Relaxed structures from a DFT study of an adatom of Na on free-standing monolayer 2H-WS2

They can include metastable forms and reference structures, such as a clean host or a free molecule. Learned potentials proposed many of the starting structures, and made any amorphous part.

A slab (NaS72W36, charge -1), relaxed in r2SCAN+rVV10:
109
Lattice="19.0199 0 0 -9.5099 16.4717 0 0 0 19" pbc="T T F"
S 0.001 1.835 6.955
S 3.176 1.834 6.956
S 6.344 1.83 6.955
S 9.511 1.83 6.955
S 12.678 1.83 6.954
S 15.846 1.835 6.955
S -1.585 4.576 6.957
S 1.588 4.576 6.957
S 4.757 4.576 6.956
S 7.927 4.574 6.955
S 11.095 4.574 6.955
S 14.265 4.576 6.955
S -3.168 7.32 6.955
S 0.001 7.32 6.956
S 3.171 7.319 6.956
S 6.34 7.317 6.956
S 9.511 7.316 6.956
S 12.682 7.317 6.956
S -4.752 10.062 6.957
S -1.583 10.064 6.956
S 1.585 10.064 6.956
S 4.755 10.062 6.957
S 7.924 10.057 6.956
S 11.099 10.057 6.956
S -6.333 12.806 6.956
S -3.166 12.809 6.958
S 0.001 12.809 6.955
S 3.169 12.809 6.957
S 6.336 12.806 6.955
S 9.511 12.802 6.963
S -7.917 15.559 6.963
S -4.746 15.556 6.956
S -1.582 15.555 6.956
S 1.584 15.555 6.955
S 4.748 15.556 6.955
S 7.919 15.559 6.962
W 0.002 0.012 8.51
W 3.19 0.008 8.514
W 6.347 0.002 8.515
W 9.511 0 8.514
W 12.675 0.002 8.514
W 15.833 0.009 8.513
W -1.585 2.747 8.514
W 1.587 2.747 8.515
W 4.762 2.747 8.515
W 7.927 2.744 8.514
W 11.095 2.744 8.514
W 14.26 2.747 8.514
W -3.17 5.492 8.514
W 0.001 5.491 8.514
W 3.173 5.492 8.515
W 6.342 5.488 8.514
W 9.511 5.488 8.514
W 12.68 5.488 8.514
W -4.752 8.232 8.514
W -1.584 8.234 8.514
W 1.587 8.234 8.514
W 4.754 8.231 8.515
W 7.926 8.228 8.515
W 11.096 8.228 8.515
W -6.337 10.977 8.515
W -3.167 10.978 8.515
W 0.001 10.98 8.514
W 3.169 10.978 8.514
W 6.34 10.977 8.515
W 9.511 10.958 8.514
W -7.912 13.719 8.51
W -4.75 13.725 8.515
W -1.581 13.724 8.514
W 1.583 13.724 8.514
W 4.753 13.725 8.515
W 7.914 13.718 8.509
S 0.001 1.837 10.072
S 3.178 1.838 10.072
S 6.345 1.831 10.073
S 9.511 1.829 10.072
S 12.677 1.831 10.073
S 15.844 1.838 10.071
S -1.585 4.577 10.071
S 1.587 4.578 10.072
S 4.758 4.577 10.073
S 7.927 4.573 10.073
S 11.096 4.573 10.072
S 14.265 4.576 10.072
S -3.168 7.319 10.073
S 0.001 7.32 10.072
S 3.17 7.32 10.073
S 6.34 7.316 10.073
S 9.511 7.314 10.073
S 12.683 7.316 10.072
S -4.751 10.061 10.072
S -1.583 10.064 10.073
S 1.585 10.064 10.073
S 4.754 10.062 10.072
S 7.921 10.054 10.072
S 11.101 10.054 10.072
S -6.332 12.806 10.073
S -3.165 12.809 10.072
S 0.001 12.809 10.073
S 3.167 12.809 10.071
S 6.334 12.806 10.072
S 9.511 12.79 10.056
S -7.907 15.565 10.057
S -4.742 15.556 10.073
S -1.58 15.555 10.072
S 1.583 15.555 10.072
S 4.744 15.557 10.071
S 7.909 15.565 10.056
Na 9.505 14.643 12.046

A slab (NaS72W36, charge -1, net moment 2 μB), relaxed in r2SCAN+rVV10:
109
Lattice="19.0199 0 0 -9.5099 16.4717 0 0 0 19" pbc="T T F"
S 0.008 1.836 6.955
S 3.173 1.834 6.962
S 6.34 1.832 6.956
S 9.507 1.834 6.961
S 12.671 1.836 6.955
S 15.85 1.837 6.972
S -1.583 4.58 6.96
S 1.589 4.577 6.961
S 4.756 4.577 6.959
S 7.924 4.577 6.959
S 11.091 4.577 6.961
S 14.263 4.58 6.96
S -3.17 7.323 6.955
S 0.001 7.323 6.958
S 3.171 7.321 6.956
S 6.34 7.32 6.959
S 9.509 7.321 6.956
S 12.678 7.324 6.958
S -4.755 10.067 6.957
S -1.585 10.067 6.956
S 1.584 10.065 6.958
S 4.756 10.063 6.961
S 7.924 10.063 6.962
S 11.096 10.065 6.958
S -6.339 12.811 6.956
S -3.17 12.812 6.957
S -0.002 12.811 6.955
S 3.168 12.808 6.961
S 6.34 12.802 6.955
S 9.512 12.808 6.961
S -7.921 15.557 6.961
S -4.753 15.557 6.958
S -1.588 15.557 6.958
S 1.58 15.557 6.961
S 4.749 15.554 6.972
S 7.93 15.554 6.972
W 0.016 0.018 8.518
W 3.175 0.001 8.518
W 6.34 0.006 8.516
W 9.504 0.001 8.517
W 12.663 0.018 8.518
W 15.85 0.001 8.518
W 1.585 2.746 8.521
W 4.761 2.746 8.518
W 7.918 2.746 8.518
W 11.095 2.746 8.521
W -1.562 2.751 8.518
W 14.241 2.751 8.518
W -3.17 5.5 8.517
W 0.003 5.496 8.517
W 3.173 5.497 8.518
W 6.34 5.491 8.518
W 9.506 5.497 8.518
W 12.677 5.496 8.517
W -4.752 8.236 8.515
W -1.589 8.236 8.515
W 1.589 8.234 8.516
W 4.752 8.231 8.518
W 7.928 8.231 8.518
W 11.09 8.234 8.516
W -6.339 10.985 8.516
W -3.17 10.982 8.514
W -0.002 10.985 8.515
W 3.167 10.977 8.517
W 6.34 10.982 8.521
W 9.512 10.977 8.518
W -7.918 13.723 8.518
W -4.757 13.724 8.516
W -1.584 13.724 8.515
W 1.577 13.723 8.517
W 4.762 13.704 8.518
W 7.918 13.704 8.518
S 0.01 1.837 10.085
S 3.176 1.832 10.076
S 6.34 1.83 10.079
S 9.503 1.832 10.076
S 12.669 1.837 10.085
S 15.849 1.857 10.063
S -1.582 4.585 10.074
S 1.589 4.581 10.076
S 4.756 4.577 10.076
S 7.924 4.577 10.076
S 11.09 4.581 10.075
S 14.261 4.585 10.074
S -3.17 7.326 10.076
S 0 7.325 10.074
S 3.169 7.322 10.078
S 6.34 7.32 10.076
S 9.51 7.322 10.078
S 12.679 7.325 10.074
S -4.754 10.067 10.073
S -1.586 10.067 10.073
S 1.581 10.064 10.074
S 4.753 10.06 10.076
S 7.927 10.06 10.076
S 11.098 10.064 10.074
S -6.336 12.81 10.076
S -3.17 12.811 10.073
S -0.004 12.81 10.076
S 3.163 12.805 10.074
S 6.34 12.8 10.085
S 9.516 12.805 10.074
S 4.732 15.544 10.063
S 7.948 15.544 10.063
S -7.916 15.556 10.074
S -4.751 15.556 10.075
S -1.589 15.556 10.074
S 1.575 15.555 10.074
Na 15.853 0 12.045

A slab (NaS72W36, charge -2, net moment 1 μB), relaxed in r2SCAN+rVV10:
109
Lattice="19.0199 0 0 -9.5099 16.4717 0 0 0 19" pbc="T T F"
S 0.003 1.824 6.825
S 3.175 1.824 6.821
S 6.343 1.827 6.816
S 9.512 1.827 6.814
S 12.681 1.828 6.816
S 15.85 1.824 6.821
S -1.583 4.569 6.819
S 1.588 4.569 6.819
S 4.758 4.572 6.816
S 7.928 4.572 6.814
S 11.097 4.572 6.814
S 14.267 4.572 6.816
S -3.167 7.317 6.816
S 0.003 7.316 6.816
S 3.173 7.317 6.816
S 6.343 7.317 6.816
S 9.513 7.316 6.816
S 12.682 7.317 6.816
S -4.755 10.064 6.819
S -1.583 10.063 6.816
S 1.588 10.063 6.816
S 4.761 10.064 6.82
S 7.93 10.061 6.82
S 11.095 10.061 6.82
S -6.34 12.81 6.825
S -3.17 12.809 6.82
S 0.003 12.808 6.816
S 3.175 12.809 6.82
S 6.345 12.81 6.825
S 9.513 12.81 6.827
S -7.925 15.552 6.826
S -4.752 15.556 6.82
S -1.583 15.553 6.816
S 1.588 15.553 6.815
S 4.758 15.557 6.82
S 7.93 15.552 6.826
W 6.346 -0.001 8.375
W 12.678 -0.001 8.375
W 1.59 2.74 8.38
W 4.761 2.744 8.375
W 7.929 2.743 8.372
W 11.096 2.743 8.373
W 14.264 2.744 8.375
W 17.435 2.74 8.38
W -3.168 5.487 8.374
W 0.003 5.486 8.375
W 3.174 5.487 8.374
W 6.343 5.486 8.373
W 9.512 5.485 8.372
W 12.682 5.486 8.373
W -4.752 8.232 8.374
W -1.582 8.233 8.373
W 1.588 8.233 8.373
W 4.758 8.232 8.374
W 7.927 8.229 8.375
W 11.098 8.229 8.375
W -3.167 10.977 8.375
W 0.003 10.978 8.373
W 3.173 10.977 8.375
W 6.346 10.976 8.38
W 9.513 10.973 8.38
W 12.679 10.976 8.379
W -7.921 13.723 8.386
W -4.752 13.727 8.379
W -1.581 13.724 8.374
W 1.587 13.724 8.374
W 4.758 13.727 8.38
W 7.927 13.723 8.386
W -9.508 16.47 8.386
W -6.334 16.469 8.38
W 0.003 16.469 8.373
W 6.339 16.469 8.38
S 0.003 1.834 9.942
S 3.179 1.831 9.937
S 6.346 1.829 9.932
S 9.512 1.828 9.931
S 12.679 1.829 9.932
S 15.846 1.831 9.937
S -1.584 4.574 9.933
S 1.589 4.574 9.933
S 4.759 4.574 9.933
S 7.929 4.571 9.931
S 11.096 4.571 9.931
S 14.266 4.574 9.933
S -3.167 7.318 9.931
S 0.003 7.318 9.931
S 3.172 7.318 9.931
S 6.342 7.315 9.932
S 9.513 7.313 9.932
S 12.683 7.315 9.932
S -4.752 10.061 9.933
S -1.581 10.062 9.932
S 1.587 10.062 9.932
S 4.757 10.061 9.933
S 7.927 10.054 9.938
S 11.099 10.054 9.938
S -6.331 12.804 9.942
S -3.165 12.808 9.932
S 0.003 12.808 9.931
S 3.17 12.808 9.933
S 6.336 12.805 9.942
S 9.513 12.803 9.945
S -7.919 15.556 9.945
S -4.744 15.557 9.938
S -1.58 15.554 9.932
S 1.585 15.554 9.933
S 4.75 15.557 9.938
S 7.923 15.556 9.944
Na 9.506 14.653 12.186

A slab (NaS72W36, charge -2, net moment 1 μB), relaxed in r2SCAN+rVV10:
109
Lattice="19.0199 0 0 -9.5099 16.4717 0 0 0 19" pbc="T T F"
S 0.002 1.833 6.84
S 3.171 1.835 6.836
S 6.341 1.833 6.833
S 9.511 1.835 6.836
S 12.68 1.834 6.84
S 15.851 1.829 6.847
S -1.583 4.574 6.841
S 1.588 4.577 6.836
S 4.756 4.578 6.833
S 7.925 4.579 6.833
S 11.094 4.577 6.836
S 14.265 4.574 6.84
S -3.169 7.321 6.835
S 0.001 7.322 6.834
S 3.171 7.323 6.833
S 6.341 7.323 6.833
S 9.51 7.323 6.833
S 12.68 7.322 6.834
S -4.755 10.069 6.833
S -1.584 10.069 6.833
S 1.587 10.069 6.834
S 4.758 10.068 6.836
S 7.924 10.068 6.836
S 11.095 10.069 6.834
S -6.341 12.816 6.835
S -3.169 12.815 6.833
S 0.003 12.815 6.835
S 3.175 12.815 6.84
S 6.341 12.813 6.84
S 9.507 12.815 6.84
S -7.927 15.562 6.84
S -4.755 15.56 6.834
S -1.583 15.56 6.834
S 1.589 15.562 6.84
S 4.759 15.561 6.847
S 7.922 15.562 6.846
W 0.002 0.008 8.401
W 3.174 0.005 8.394
W 6.341 0.004 8.391
W 9.509 0.005 8.394
W 12.679 0.008 8.401
W 15.851 0.003 8.407
W -1.579 2.747 8.402
W 4.758 2.749 8.392
W 7.924 2.749 8.392
W 11.093 2.75 8.396
W 14.26 2.747 8.401
W 1.589 2.75 8.396
W -3.169 5.493 8.396
W 0.005 5.494 8.394
W 3.173 5.495 8.392
W 6.341 5.493 8.391
W 9.509 5.495 8.392
W 12.678 5.494 8.394
W -4.754 8.238 8.391
W -1.584 8.239 8.391
W 1.587 8.238 8.391
W 4.756 8.236 8.392
W 7.926 8.236 8.392
W 11.095 8.238 8.391
W -6.339 10.984 8.391
W -3.169 10.984 8.39
W 0.001 10.984 8.391
W 3.172 10.98 8.394
W 6.341 10.98 8.396
W 9.51 10.98 8.394
W -7.924 13.729 8.396
W -4.754 13.729 8.391
W -1.584 13.729 8.391
W 1.586 13.73 8.396
W 4.76 13.725 8.401
W 7.922 13.726 8.401
S 4.757 4.579 9.949
S 7.924 4.579 9.949
S -3.169 7.325 9.95
S 0.001 7.325 9.949
S 6.341 7.322 9.949
S 12.68 7.325 9.949
S -4.754 10.069 9.948
S -1.585 10.069 9.948
S 1.585 10.067 9.949
S 11.097 10.067 9.949
S -6.338 12.813 9.95
S -3.169 12.814 9.948
S 0 12.813 9.95
S -4.752 15.559 9.949
S -1.586 15.559 9.949
S 0.008 1.837 9.963
S 3.175 1.836 9.952
S 6.341 1.833 9.95
S 9.506 1.836 9.952
S 12.674 1.837 9.963
S 15.851 1.845 9.964
S -1.581 4.584 9.954
S 1.591 4.581 9.952
S 11.091 4.581 9.952
S 14.263 4.584 9.954
S 3.171 7.323 9.95
S 9.511 7.323 9.95
S 4.756 10.064 9.952
S 7.926 10.064 9.952
S 3.167 12.808 9.954
S 6.341 12.806 9.962
S 9.514 12.808 9.954
S -7.917 15.559 9.954
S 1.579 15.559 9.954
S 4.745 15.553 9.963
S 7.936 15.554 9.964
Na 6.338 16.47 12.167

A slab (NaS72W36, charge -2, net moment 1 μB), relaxed in r2SCAN+rVV10:
109
Lattice="19.0199 0 0 -9.5099 16.4717 0 0 0 19" pbc="T T F"
S 0.002 1.824 6.826
S 3.175 1.825 6.823
S 6.343 1.828 6.819
S 9.512 1.828 6.816
S 12.681 1.828 6.819
S 15.85 1.825 6.823
S -1.583 4.569 6.822
S 1.588 4.569 6.822
S 4.758 4.572 6.818
S 7.928 4.572 6.816
S 11.097 4.572 6.816
S 14.267 4.572 6.818
S -3.168 7.318 6.818
S 0.003 7.317 6.819
S 3.173 7.318 6.819
S 6.342 7.317 6.818
S 9.512 7.317 6.819
S 12.682 7.317 6.818
S -4.755 10.065 6.822
S -1.583 10.063 6.818
S 1.588 10.063 6.819
S 4.761 10.064 6.822
S 7.93 10.062 6.822
S 11.095 10.062 6.822
S -6.34 12.81 6.827
S -3.17 12.81 6.822
S 0.003 12.809 6.819
S 3.175 12.81 6.822
S 6.345 12.81 6.827
S 9.513 12.81 6.829
S -7.925 15.552 6.829
S -4.752 15.557 6.822
S -1.583 15.554 6.818
S 1.587 15.554 6.818
S 4.757 15.557 6.822
S 7.929 15.552 6.828
W 6.346 -0.001 8.377
W 12.678 -0.001 8.377
W 1.59 2.741 8.382
W 4.761 2.745 8.377
W 7.929 2.743 8.375
W 11.096 2.743 8.375
W 14.264 2.745 8.377
W 17.435 2.741 8.382
W -3.169 5.488 8.376
W 0.003 5.487 8.378
W 3.173 5.488 8.377
W 6.343 5.486 8.375
W 9.512 5.486 8.375
W 12.681 5.486 8.375
W -4.752 8.232 8.376
W -1.583 8.233 8.376
W 1.588 8.233 8.376
W 4.757 8.232 8.377
W 7.927 8.229 8.377
W 11.098 8.229 8.377
W -3.167 10.978 8.377
W 0.002 10.978 8.376
W 3.173 10.978 8.378
W 6.346 10.976 8.382
W 9.513 10.973 8.382
W 12.679 10.976 8.382
W -7.921 13.723 8.388
W -4.753 13.727 8.382
W -1.582 13.724 8.376
W 1.587 13.724 8.376
W 4.758 13.728 8.381
W 7.927 13.723 8.388
W -9.508 16.47 8.387
W -6.334 16.47 8.382
W 0.003 16.469 8.375
W 6.339 16.47 8.382
S 0.002 1.834 9.944
S 3.179 1.832 9.939
S 6.346 1.829 9.934
S 9.512 1.828 9.933
S 12.679 1.83 9.934
S 15.846 1.832 9.939
S -1.584 4.574 9.935
S 1.589 4.574 9.935
S 4.759 4.574 9.935
S 7.929 4.572 9.933
S 11.096 4.572 9.933
S 14.266 4.574 9.935
S -3.167 7.318 9.934
S 0.002 7.319 9.934
S 3.172 7.318 9.934
S 6.342 7.315 9.935
S 9.512 7.314 9.934
S 12.683 7.315 9.934
S -4.752 10.061 9.935
S -1.582 10.063 9.934
S 1.587 10.063 9.934
S 4.757 10.061 9.935
S 7.927 10.055 9.94
S 11.098 10.055 9.94
S -6.331 12.805 9.944
S -3.165 12.808 9.935
S 0.003 12.808 9.933
S 3.17 12.809 9.935
S 6.336 12.805 9.944
S 9.512 12.803 9.947
S -7.919 15.556 9.946
S -4.744 15.557 9.94
S -1.58 15.554 9.934
S 1.585 15.554 9.935
S 4.749 15.557 9.94
S 7.923 15.556 9.946
Na 9.507 14.649 12.184

A slab (NaS72W36, charge -2, net moment 3 μB), relaxed in r2SCAN+rVV10:
109
Lattice="19.0199 0 0 -9.5099 16.4717 0 0 0 19" pbc="T T F"
S 0.002 1.827 6.831
S 3.175 1.828 6.827
S 6.343 1.83 6.822
S 9.512 1.83 6.819
S 12.681 1.83 6.822
S 15.849 1.828 6.826
S -1.583 4.572 6.825
S 1.587 4.572 6.825
S 4.757 4.575 6.822
S 7.927 4.575 6.819
S 11.096 4.575 6.819
S 14.267 4.575 6.821
S -3.168 7.32 6.822
S 0.002 7.32 6.822
S 3.172 7.32 6.822
S 6.342 7.321 6.822
S 9.512 7.32 6.822
S 12.682 7.32 6.821
S -4.756 10.067 6.825
S -1.583 10.066 6.821
S 1.588 10.066 6.822
S 4.76 10.068 6.825
S 7.93 10.065 6.827
S 11.094 10.064 6.826
S -6.34 12.812 6.831
S -3.171 12.813 6.825
S 0.002 12.811 6.822
S 3.175 12.813 6.826
S 6.345 12.813 6.831
S 9.512 12.814 6.833
S -7.925 15.555 6.833
S -4.753 15.56 6.826
S -1.583 15.556 6.821
S 1.587 15.557 6.821
S 4.757 15.56 6.827
S 7.929 15.555 6.832
W 0.001 0 8.392
W 3.176 0.002 8.386
W 6.345 0.001 8.381
W 9.512 0.001 8.378
W 12.677 0.001 8.381
W 15.849 0.002 8.386
W 1.59 2.744 8.386
W 4.761 2.747 8.381
W 7.928 2.746 8.378
W 11.096 2.746 8.378
W 14.263 2.748 8.381
W 17.434 2.743 8.386
W -3.17 5.49 8.38
W 0.002 5.49 8.381
W 3.172 5.491 8.38
W 6.343 5.49 8.378
W 9.511 5.489 8.378
W 12.681 5.49 8.378
W -4.753 8.234 8.38
W -1.583 8.236 8.379
W 1.587 8.235 8.379
W 4.757 8.235 8.38
W 7.927 8.231 8.381
W 11.097 8.232 8.381
W -3.167 10.98 8.381
W 0.001 10.981 8.379
W 3.172 10.981 8.381
W 6.345 10.979 8.386
W 9.512 10.976 8.386
W 12.678 10.979 8.385
W -7.921 13.726 8.392
W -4.753 13.731 8.385
W -1.582 13.727 8.38
W 1.586 13.727 8.38
W 4.757 13.73 8.386
W 7.926 13.727 8.392
S 0.002 1.837 9.947
S 3.179 1.835 9.943
S 6.346 1.832 9.937
S 9.512 1.831 9.936
S 12.678 1.832 9.937
S 15.845 1.835 9.943
S -1.584 4.577 9.938
S 1.588 4.577 9.939
S 4.759 4.577 9.938
S 7.928 4.575 9.936
S 11.096 4.575 9.936
S 14.265 4.577 9.938
S -3.168 7.321 9.937
S 0.002 7.322 9.937
S 3.172 7.321 9.937
S 6.341 7.318 9.938
S 9.512 7.316 9.937
S 12.683 7.318 9.938
S -4.752 10.064 9.938
S -1.582 10.065 9.938
S 1.586 10.065 9.937
S 4.756 10.064 9.939
S 7.926 10.057 9.943
S 11.098 10.057 9.944
S -6.331 12.807 9.947
S -3.166 12.811 9.938
S 0.002 12.811 9.937
S 3.17 12.811 9.939
S 6.336 12.807 9.948
S -4.745 15.56 9.943
S -1.58 15.557 9.938
S 1.584 15.557 9.938
S 4.749 15.56 9.943
S 9.512 12.806 9.95
S -7.918 15.559 9.95
S 7.922 15.559 9.95
Na 9.498 14.649 12.181

A slab (NaS72W36, charge +1), relaxed in rev-vdW-DF2:
109
Lattice="19.0394 0 0 -9.5197 16.4886 0 0 0 19" pbc="T T F"
S 0.004 1.834 6.838
S 3.174 1.834 6.834
S 6.346 1.834 6.831
S 9.519 1.834 6.834
S 12.69 1.834 6.838
S 15.867 1.835 6.845
S -1.584 4.58 6.836
S 1.589 4.58 6.834
S 4.761 4.581 6.831
S 7.932 4.581 6.831
S 11.105 4.58 6.833
S 14.278 4.58 6.836
S -3.173 7.327 6.832
S 0.001 7.328 6.832
S 3.174 7.328 6.831
S 6.346 7.328 6.831
S 9.518 7.328 6.83
S 12.691 7.328 6.831
S -4.76 10.076 6.83
S -1.586 10.076 6.83
S 1.588 10.076 6.832
S 4.761 10.075 6.834
S 7.932 10.075 6.833
S 11.105 10.076 6.831
S -6.348 12.826 6.832
S -3.173 12.825 6.83
S 0.002 12.826 6.832
S 3.175 12.823 6.836
S 6.347 12.821 6.838
S 9.518 12.823 6.836
S -7.933 15.575 6.836
S -4.76 15.574 6.831
S -1.587 15.574 6.831
S 1.586 15.575 6.836
S 4.758 15.571 6.846
S 7.936 15.572 6.845
W 0.009 0.005 8.416
W 3.176 0.002 8.41
W 6.346 0.002 8.407
W 9.517 0.002 8.41
W 12.685 0.006 8.416
W 15.867 0 8.412
W 7.932 2.75 8.408
W -1.577 2.753 8.416
W 1.592 2.751 8.414
W 4.762 2.75 8.408
W 11.102 2.751 8.413
W 14.271 2.753 8.416
W -3.173 5.497 8.411
W 0.003 5.498 8.41
W 3.176 5.497 8.409
W 6.347 5.496 8.407
W 9.518 5.497 8.408
W 12.69 5.498 8.409
W -4.761 8.244 8.406
W -1.586 8.245 8.407
W 1.588 8.244 8.407
W 4.76 8.242 8.408
W 7.933 8.242 8.408
W 11.105 8.244 8.406
W -6.347 10.992 8.406
W -3.173 10.993 8.405
W 0 10.992 8.407
W 3.173 10.989 8.41
W 6.347 10.988 8.413
W 9.52 10.989 8.409
W -7.932 13.741 8.41
W -4.759 13.741 8.406
W -1.587 13.742 8.406
W 1.587 13.741 8.411
W 4.761 13.73 8.416
W 7.933 13.731 8.416
S 0.009 1.837 9.992
S 3.18 1.834 9.987
S 6.347 1.833 9.984
S 9.514 1.834 9.986
S 12.684 1.838 9.991
S 15.867 1.846 9.984
S -1.583 4.589 9.988
S 1.591 4.585 9.987
S 4.762 4.582 9.984
S 7.932 4.581 9.984
S 11.102 4.585 9.986
S 14.275 4.589 9.987
S -3.174 7.332 9.983
S 0.001 7.331 9.984
S 3.174 7.329 9.984
S 6.347 7.327 9.984
S 9.519 7.328 9.983
S 12.691 7.332 9.983
S -4.76 10.077 9.981
S -1.587 10.077 9.982
S 1.585 10.074 9.984
S 4.758 10.071 9.986
S 7.935 10.07 9.986
S 11.108 10.074 9.983
S -6.344 12.823 9.983
S -3.173 12.824 9.981
S -0.002 12.824 9.983
S 3.168 12.817 9.988
S 6.348 12.815 9.992
S 9.526 12.817 9.987
S -7.923 15.571 9.987
S -4.757 15.572 9.983
S -1.59 15.572 9.983
S 1.577 15.572 9.987
S 4.748 15.566 9.984
S 7.945 15.566 9.985
Na 15.865 0 12.17

A slab (NaS162W81, charge +1), relaxed in r2SCAN+rVV10:
244
Lattice="28.5298 0 0 -14.2649 24.7075 0 0 0 19" pbc="T T F"
S 0.003 1.832 6.897
S 3.17 1.832 6.886
S 6.339 1.831 6.876
S 9.51 1.831 6.87
S 12.68 1.831 6.87
S 15.851 1.832 6.875
S 19.021 1.832 6.886
S 22.188 1.832 6.896
S 25.361 1.833 6.906
S -1.583 4.573 6.892
S 1.586 4.574 6.887
S 4.755 4.576 6.878
S 7.925 4.576 6.871
S 11.095 4.576 6.869
S 14.265 4.576 6.871
S 17.435 4.576 6.877
S 20.604 4.574 6.886
S 23.773 4.574 6.892
S -3.17 7.316 6.882
S 0.001 7.318 6.88
S 3.171 7.319 6.876
S 6.34 7.32 6.871
S 9.51 7.321 6.868
S 12.68 7.321 6.868
S 15.85 7.32 6.871
S 19.019 7.319 6.875
S 22.189 7.318 6.88
S -4.755 10.063 6.873
S -1.585 10.063 6.873
S 1.586 10.064 6.872
S 4.756 10.065 6.87
S 7.925 10.066 6.869
S 11.095 10.066 6.868
S 14.264 10.066 6.869
S 17.434 10.065 6.87
S 20.604 10.064 6.872
S -6.341 12.81 6.868
S -3.17 12.809 6.868
S 0.001 12.81 6.868
S 3.171 12.811 6.869
S 6.341 12.811 6.87
S 9.51 12.811 6.871
S 12.679 12.811 6.871
S 15.849 12.811 6.87
S 19.019 12.811 6.869
S -7.927 15.557 6.868
S -4.756 15.556 6.866
S -1.584 15.556 6.866
S 1.587 15.557 6.868
S 4.757 15.557 6.872
S 7.926 15.557 6.876
S 11.095 15.557 6.877
S 14.264 15.557 6.876
S 17.433 15.557 6.872
S -9.513 18.303 6.873
S -6.342 18.303 6.868
S -3.17 18.303 6.866
S 0.002 18.303 6.868
S 3.173 18.303 6.873
S 6.342 18.303 6.88
S 9.512 18.302 6.887
S 12.678 18.301 6.886
S 15.847 18.302 6.88
S -11.098 21.049 6.882
S -7.928 21.049 6.873
S -4.756 21.049 6.868
S -1.584 21.049 6.868
S 1.588 21.049 6.873
S 4.759 21.05 6.883
S 7.928 21.047 6.892
S 11.095 21.045 6.896
S 14.262 21.047 6.892
S -12.681 23.795 6.892
S -9.512 23.795 6.88
S -6.341 23.794 6.872
S -3.17 23.794 6.869
S 0.001 23.794 6.872
S 3.172 23.795 6.88
S 6.341 23.795 6.892
S 9.509 23.792 6.907
S 12.682 23.792 6.906
W 3.174 0.002 8.449
W 6.342 0.001 8.439
W 9.511 0.001 8.433
W 12.679 0.001 8.433
W 15.848 0.002 8.438
W 19.015 0.002 8.449
W 4.759 2.748 8.443
W 7.927 2.747 8.435
W 11.095 2.746 8.432
W 14.263 2.747 8.435
W 17.431 2.748 8.443
W 0.004 5.494 8.45
W 3.174 5.493 8.443
W 6.343 5.492 8.436
W 9.511 5.492 8.432
W 12.679 5.492 8.432
W 15.847 5.492 8.436
W 19.016 5.493 8.443
W 22.186 5.494 8.449
W -4.756 8.237 8.441
W -1.584 8.237 8.441
W 1.588 8.237 8.439
W 4.757 8.237 8.435
W 7.926 8.236 8.432
W 11.095 8.236 8.431
W 14.264 8.236 8.432
W 17.433 8.237 8.435
W 20.602 8.237 8.438
W -6.341 10.981 8.433
W -3.17 10.981 8.433
W 0.001 10.981 8.433
W 3.171 10.981 8.433
W 6.341 10.981 8.432
W 9.51 10.98 8.432
W 12.68 10.98 8.432
W 15.849 10.981 8.432
W 19.019 10.981 8.433
W -7.926 13.726 8.431
W -4.755 13.726 8.43
W -1.585 13.726 8.43
W 1.586 13.726 8.431
W 4.756 13.725 8.433
W 7.925 13.724 8.435
W 11.095 13.723 8.436
W 14.265 13.724 8.435
W 17.434 13.725 8.433
W -9.51 16.471 8.433
W -6.34 16.472 8.43
W -3.17 16.472 8.428
W 0 16.472 8.43
W 3.17 16.471 8.433
W 6.34 16.469 8.439
W 9.51 16.467 8.443
W 12.68 16.467 8.443
W 15.85 16.469 8.439
W -11.095 19.216 8.441
W -7.925 19.217 8.434
W -4.755 19.217 8.43
W -1.585 19.217 8.43
W 1.585 19.217 8.434
W 4.755 19.216 8.441
W 7.924 19.212 8.45
W 14.265 19.212 8.449
W -9.509 21.963 8.441
W -6.34 21.963 8.433
W -3.17 21.963 8.431
W 0 21.963 8.433
W 3.169 21.963 8.441
W 0.01 0.005 8.461
W 22.18 0.006 8.461
W 25.361 0.001 8.461
W 1.592 2.749 8.455
W 20.599 2.749 8.454
W -1.575 2.752 8.461
W 23.765 2.751 8.461
W -3.17 5.492 8.452
W 11.095 19.211 8.455
W -12.678 21.962 8.452
W 6.34 21.962 8.452
W 9.51 21.951 8.461
W 12.68 21.952 8.461
S 0.012 1.837 10.023
S 3.182 1.833 10.012
S 6.347 1.831 10.001
S 9.512 1.831 9.996
S 12.678 1.831 9.996
S 15.843 1.832 10.002
S 19.009 1.833 10.011
S 22.178 1.837 10.023
S 25.36 1.849 10.018
S -1.58 4.588 10.017
S 1.593 4.584 10.012
S 4.762 4.58 10.004
S 7.929 4.577 9.997
S 11.095 4.577 9.995
S 14.261 4.577 9.997
S 17.428 4.58 10.003
S 20.597 4.584 10.011
S 23.769 4.588 10.016
S -3.17 7.328 10.007
S 0.004 7.329 10.006
S 3.175 7.326 10.002
S 6.343 7.323 9.997
S 9.511 7.322 9.994
S 12.679 7.322 9.994
S 15.846 7.323 9.997
S 19.015 7.326 10.002
S 22.186 7.329 10.005
S -4.756 10.071 9.998
S -1.584 10.071 9.998
S 1.587 10.07 9.997
S 4.757 10.068 9.996
S 7.926 10.065 9.995
S 11.095 10.065 9.994
S 14.264 10.065 9.995
S 17.433 10.068 9.996
S 20.603 10.07 9.997
S -6.34 12.813 9.993
S -3.17 12.813 9.993
S 0 12.813 9.993
S 3.17 12.811 9.995
S 6.339 12.809 9.996
S 9.51 12.807 9.997
S 12.68 12.807 9.997
S 15.85 12.809 9.996
S 19.02 12.811 9.995
S 11.095 15.549 10.003
S -7.923 15.556 9.993
S -4.754 15.557 9.991
S -1.586 15.557 9.991
S 1.583 15.556 9.993
S 4.753 15.553 9.997
S 7.923 15.55 10.001
S 14.267 15.55 10.001
S 17.437 15.553 9.997
S -9.506 18.299 9.998
S -6.338 18.301 9.993
S -3.17 18.301 9.991
S -0.002 18.301 9.993
S 3.167 18.299 9.998
S 6.335 18.295 10.006
S 9.507 18.291 10.011
S 12.683 18.291 10.012
S 15.855 18.295 10.005
S -11.088 21.043 10.007
S -7.921 21.046 9.998
S -4.754 21.046 9.993
S -1.586 21.046 9.993
S 1.581 21.046 9.998
S 4.749 21.044 10.007
S 7.917 21.037 10.016
S 11.096 21.034 10.023
S 14.273 21.037 10.016
S -12.666 23.791 10.016
S -9.501 23.792 10.005
S -6.336 23.792 9.997
S -3.17 23.792 9.995
S -0.004 23.792 9.997
S 3.161 23.792 10.005
S 6.327 23.791 10.016
S 9.495 23.784 10.018
S 12.695 23.784 10.019
Na 25.359 0.004 12.134
